Relaxed structures: Amm2 BaTiO3(010) on Pnma LaRhO3(001)

2 cells of BaTiO3(010) on 1 of LaRhO3(001), with [001] along [100]; the film is strained by +0.7% and −0.8% in the plane and +0.6% along its normal. The learned potential PET-MAD placed the film on the substrate, for up to three pairs of terminations. DFT then relaxed up to 6 Å on each side of the interface, with the rest of the substrate held and the rest of the film rigid, and the same atoms of each slab alone.

The strained slab of Amm2 BaTiO3(010) alone (14 Ba, 42 O and 14 Ti atoms), relaxed in r2SCAN+rVV10:
70
Lattice="5.7208 0 0 0 7.8813 0 0 0 33.6" pbc="T T F"
O 1.313 0.003 7.098
O 1.312 3.945 7.098
O 2.945 1.973 8.242
Ba 5.636 1.975 8.168
O 2.945 5.914 8.242
Ba 5.636 5.916 8.17
Ti 2.542 0.004 8.321
Ti 2.542 3.945 8.321
O 4.362 0.002 9.634
O 4.363 3.941 9.633
O 1.43 0.001 9.751
O 1.431 3.941 9.751
Ti 5.531 0.02 11.08
Ba 2.776 1.981 11.126
O 5.704 1.964 11.082
Ti 5.531 3.961 11.08
Ba 2.776 5.921 11.126
O 5.704 5.905 11.082
O 4.276 3.936 12.468
O 4.276 7.877 12.468
O 1.426 3.937 12.575
O 1.426 7.878 12.575
Ba 5.62 1.987 13.949
Ba 5.62 5.928 13.949
Ti 2.677 0.058 13.95
O 2.851 1.942 13.95
Ti 2.677 3.999 13.95
O 2.851 5.883 13.95
O 1.443 3.922 15.349
O 1.443 7.863 15.349
O 4.303 3.922 15.403
O 4.303 7.863 15.403
Ti 5.537 0.058 16.802
O 5.712 1.942 16.802
Ba 2.759 1.987 16.801
Ti 5.537 3.999 16.802
Ba 2.759 5.928 16.801
O 5.712 5.883 16.802
O 4.304 3.922 18.201
O 4.304 7.863 18.201
O 1.443 3.922 18.255
O 1.443 7.863 18.255
Ti 2.677 0.058 19.654
O 2.851 1.942 19.654
Ba 5.62 1.987 19.653
Ti 2.677 3.999 19.654
O 2.851 5.883 19.654
Ba 5.62 5.928 19.653
O 1.443 3.922 21.052
O 4.303 3.922 21.106
O 1.443 7.863 21.052
O 4.303 7.863 21.106
Ti 5.534 0.032 22.528
O 5.705 1.944 22.517
Ba 2.777 1.977 22.465
Ti 5.534 3.973 22.528
Ba 2.777 5.918 22.465
O 5.705 5.885 22.517
O 1.423 3.928 23.859
O 1.423 7.869 23.859
O 4.362 3.93 23.966
O 4.362 7.87 23.966
Ti 2.546 0 25.275
Ti 2.546 3.941 25.275
O 2.954 1.961 25.364
O 2.954 5.901 25.364
Ba 5.628 1.968 25.463
Ba 5.628 5.909 25.463
O 1.338 3.934 26.519
O 1.338 7.875 26.519
